Relaxed surfaces of MnO2 (Pbcn)

Miller indices refer to the conventional cell with roughly a = 4.3 Å, b = 5.3 Å, c = 4.7 Å. A slab's termination, or an adsorbate's site, needn't be the most stable one. Unless it was free, the lattice is the bulk crystal's, which may come from another functional.

A (110) slab (16 Mn and 32 O atoms), relaxed in r2SCAN:
48
Lattice="4.7877 0 0 0 6.8062 0 0 0 26.5737" pbc="T T F"
O 2.109 0.143 7.167
O 0.284 3.547 7.167
O 4.415 1.072 7.809
O 2.766 4.475 7.809
Mn 3.658 2.833 7.944
Mn 3.523 6.236 7.943
O 1.992 2.281 8.619
O 0.402 5.684 8.619
Mn 1.208 0.587 8.687
Mn 1.186 3.99 8.687
O 4.412 3.244 9.493
O 2.77 6.647 9.493
O 0.372 0.863 10.454
O 2.022 4.267 10.454
Mn 3.611 0.139 11.184
O 2.774 1.826 11.227
Mn 3.57 3.543 11.184
O 4.408 5.229 11.227
O 0.383 3.024 12.015
O 2.011 6.427 12.015
Mn 1.191 1.313 12.076
Mn 1.203 4.716 12.076
O 4.411 0.58 12.795
O 2.77 3.983 12.795
O 2.017 1.604 13.779
O 0.377 5.008 13.779
Mn 3.585 0.871 14.498
Mn 3.596 4.274 14.498
O 4.405 2.564 14.559
O 2.777 5.967 14.559
O 0.38 0.358 15.347
O 2.014 3.762 15.347
Mn 1.217 2.045 15.39
Mn 1.176 5.448 15.39
O 2.765 1.321 16.12
O 4.416 4.724 16.12
O 0.376 2.344 17.081
O 2.018 5.747 17.081
Mn 3.602 1.598 17.886
Mn 3.58 5.001 17.886
O 2.796 3.307 17.955
O 4.386 6.71 17.955
Mn 1.13 2.755 18.63
Mn 1.264 6.158 18.63
O 2.021 1.113 18.765
O 0.372 4.516 18.765
O 4.503 2.041 19.407
O 2.678 5.444 19.407

A (221) slab (28 Mn and 56 O atoms), relaxed in r2SCAN:
84
Lattice="6.8062 0 0 -2.6749 10.136 0 0 0 26.144" pbc="T T F"
O 0.128 2.207 7.214
O 4.476 1.812 8.029
O -1.1 4.261 8.106
O 0.857 9.552 8.159
Mn 2.836 1.034 8.429
Mn 6.222 1.066 8.365
O 2.304 2.866 8.367
Mn 0.457 3.508 8.44
Mn 4.032 3.672 8.525
O 3.355 5.279 8.53
O 1.068 0.222 8.575
O 4.309 7.79 8.728
O 1.773 7.355 9.525
O -0.179 2.286 9.614
O 3.003 9.853 9.56
O 0.879 4.887 9.722
Mn 3.558 6.576 9.783
Mn -2.119 9.088 9.925
Mn 1.312 9.145 9.862
Mn 0.148 6.578 10.01
O 3.238 0.764 10.145
O -0.384 8.332 10.103
O 5.249 5.84 10.249
O 4.27 3.321 10.283
O 1.829 2.845 11.236
O 3.024 5.35 11.225
O 3.959 7.884 11.155
O 0.848 0.353 11.324
Mn 0.139 2.046 11.506
Mn 3.538 2.068 11.486
Mn 1.352 4.612 11.532
Mn 4.714 4.649 11.565
O -0.374 3.838 11.74
O 0.608 6.358 11.706
O 5.228 1.313 11.788
O 1.598 8.928 11.837
O 3.981 3.373 12.738
O 3.025 0.852 12.778
O -0.842 8.478 12.804
O 5.015 5.965 12.869
Mn 0.874 7.725 13.05
Mn 4.27 7.691 13.003
Mn 1.318 0.102 13.141
Mn 4.714 0.069 13.094
O 0.573 1.829 13.275
O 3.755 9.451 13.34
O 1.607 4.421 13.406
O 2.563 6.942 13.366
O 1.314 9.002 14.307
O 4.979 1.436 14.438
O -0.844 3.955 14.404
O 0.359 6.48 14.356
Mn 0.874 3.145 14.579
Mn 4.236 3.181 14.612
Mn -1.357 5.747 14.638
Mn 2.05 5.725 14.658
O 4.74 7.44 14.82
O 2.563 2.444 14.919
O 3.759 4.949 14.908
O -1.046 10.046 14.989
O 0.339 1.954 15.895
O 1.318 4.473 15.861
O 2.35 7.03 15.999
O 3.297 9.597 16.041
Mn 5.44 1.216 16.134
Mn -1.775 8.842 16.219
Mn 1.601 8.784 16.282
Mn 2.03 1.218 16.361
O 4.708 2.906 16.422
O -1.04 5.507 16.53
O 3.814 0.439 16.619
O -0.09 8.077 16.584
O 1.279 0.004 17.416
O 2.232 2.515 17.614
Mn 1.556 4.121 17.619
O 4.52 7.572 17.569
Mn 5.13 4.286 17.704
Mn 2.751 6.76 17.715
O 3.283 4.928 17.777
Mn -0.634 6.727 17.779
O -0.119 3.533 18.038
O 2.055 8.378 17.985
O 1.112 5.982 18.115
O -1.347 5.587 18.93

A (111) slab (16 Mn and 32 O atoms), relaxed in r2SCAN:
48
Lattice="6.4131 0 0 2.8389 6.1859 0 0 0 24.8134" pbc="T T F"
O 5.051 0.825 7.198
O 2.53 0.579 7.535
O 3.394 5.094 7.644
Mn 3.767 1.705 8.102
O 7.024 4.638 8.06
Mn 5.095 5.077 8.091
O 5.123 3.152 8.215
Mn 8.444 5.912 8.487
Mn 6.895 2.909 8.693
O 2.354 2.83 8.906
O 6.793 1.062 9.155
O 4.27 0.763 9.52
O 5.014 5.353 9.875
O 2.489 5.129 10.218
O 6.873 3.393 10.408
Mn 0.863 0.249 10.746
Mn 2.345 3.346 10.706
O 4.17 3.041 10.899
O 2.259 1.497 11.137
Mn 4.086 1.211 11.339
Mn 5.49 4.321 11.362
O 5.94 1.174 11.676
O 6.788 5.585 11.877
O 4.241 5.375 12.224
O 2.172 3.716 12.59
O 6.038 3.507 12.936
O 4.047 1.731 13.137
Mn 5.902 1.694 13.475
Mn 7.336 4.77 13.451
O 1.315 1.408 13.676
O 8.656 6.05 13.915
Mn 2.711 2.656 14.067
Mn 4.068 5.745 14.107
O 5.953 5.698 14.406
O 3.924 3.962 14.595
O 7.812 3.738 14.938
O 5.718 2.142 15.293
O 3.195 1.844 15.659
O 1.221 0.075 15.908
Mn 5.931 6.182 16.121
Mn 4.382 3.18 16.327
O 7.703 5.939 16.598
Mn 6.221 1.2 16.711
Mn 7.732 4.014 16.722
O 5.802 4.453 16.754
O 3.019 3.997 17.17
O 7.457 2.326 17.279
O 4.937 2.08 17.615

A (100) slab (12 Mn and 24 O atoms), relaxed in r2SCAN:
36
Lattice="4.7877 0 0 0 5.3026 0 0 0 26.9422" pbc="T T F"
O 4.487 0.465 7.139
O 2.093 4.837 7.139
Mn 1.119 0.606 8.183
Mn 3.513 4.696 8.183
O 2.769 0.672 9.168
O 0.351 2.054 9.231
O 2.745 3.249 9.231
O 0.376 4.631 9.168
Mn 3.6 1.93 10.278
Mn 1.206 3.373 10.278
O 2.013 2.028 11.272
O 4.407 3.275 11.272
O 4.415 0.623 11.407
O 2.021 4.68 11.407
Mn 1.202 0.747 12.407
Mn 3.596 4.555 12.407
O 2.781 0.612 13.405
O 0.388 4.691 13.405
O 0.388 2.04 13.537
O 2.781 3.263 13.537
Mn 3.596 1.904 14.536
Mn 1.202 3.398 14.536
O 2.021 2.028 15.535
O 4.415 3.274 15.535
O 4.407 0.623 15.671
O 2.013 4.679 15.671
Mn 1.208 0.722 16.665
Mn 3.601 4.581 16.665
O 2.747 0.598 17.711
O 0.353 4.705 17.711
O 0.377 1.979 17.774
O 2.771 3.324 17.774
Mn 3.514 2.045 18.759
Mn 1.121 3.258 18.759
O 2.094 2.185 19.803
O 4.488 3.118 19.803
